Relaxed crystal structures

SrFeO4 (I41/a), relaxed in r2SCAN+U:
{"group": "I4_1/a", "origin": 2, "cell": {"a": 5.149, "c": 12.445}, "sites": [["Sr", "4b", 0, 0.25, 0.625], ["Fe", "4a", 0, 0.25, 0.125], ["O", "16f", 0.1022, 0.0051, 0.1981]]}

Sr2FeO4 (Cmce), relaxed in r2SCAN+U:
{"group": "Cmce", "cell": {"a": 12.389, "b": 5.469, "c": 5.469}, "sites": [["Sr", "8d", 0.3572, 0, 0], ["Fe", "4a", 0, 0, 0], ["O", "8d", 0.1567, 0, 0], ["O", "8f", 0, 0.2404, 0.2403]]}

Sr3FeO5 (Immm), relaxed in r2SCAN+U:
{"group": "Immm", "cell": {"a": 3.758, "b": 5.796, "c": 11.795}, "sites": [["Sr", "2a", 0, 0, 0], ["Sr", "4j", 0.5, 0, 0.2899], ["Fe", "2c", 0.5, 0.5, 0], ["O", "2d", 0.5, 0, 0.5], ["O", "8l", 0, 0.2414, 0.3784]]}

Sr3Fe4O7 (Cmmm), relaxed in r2SCAN+U:
{"group": "Cmmm", "cell": {"a": 4.023, "b": 27.917, "c": 3.475}, "sites": [["Sr", "2c", 0.5, 0, 0.5], ["Sr", "4j", 0, 0.3562, 0.5], ["Fe", "4i", 0, 0.0714, 0], ["Fe", "4i", 0, 0.2134, 0], ["O", "2a", 0, 0, 0], ["O", "4i", 0, 0.1428, 0], ["O", "4i", 0, 0.4283, 0], ["O", "4i", 0, 0.2852, 0]]}

Sr4Fe2O7 (C2/m), relaxed in r2SCAN+U:
{"group": "C2/m", "cell": {"a": 13.251, "b": 3.771, "c": 7.76, "beta": 107.26}, "sites": [["Sr", "4i", 0.3515, 0, 0.6896], ["Sr", "4i", 0.3561, 0, 0.166], ["Fe", "2a", 0, 0, 0], ["Fe", "2c", 0, 0, 0.5], ["O", "2b", 0, 0.5, 0], ["O", "4i", 0.0005, 0, 0.2656], ["O", "4i", 0.1488, 0, 0.5742], ["O", "4i", 0.165, 0, 0.0861]]}
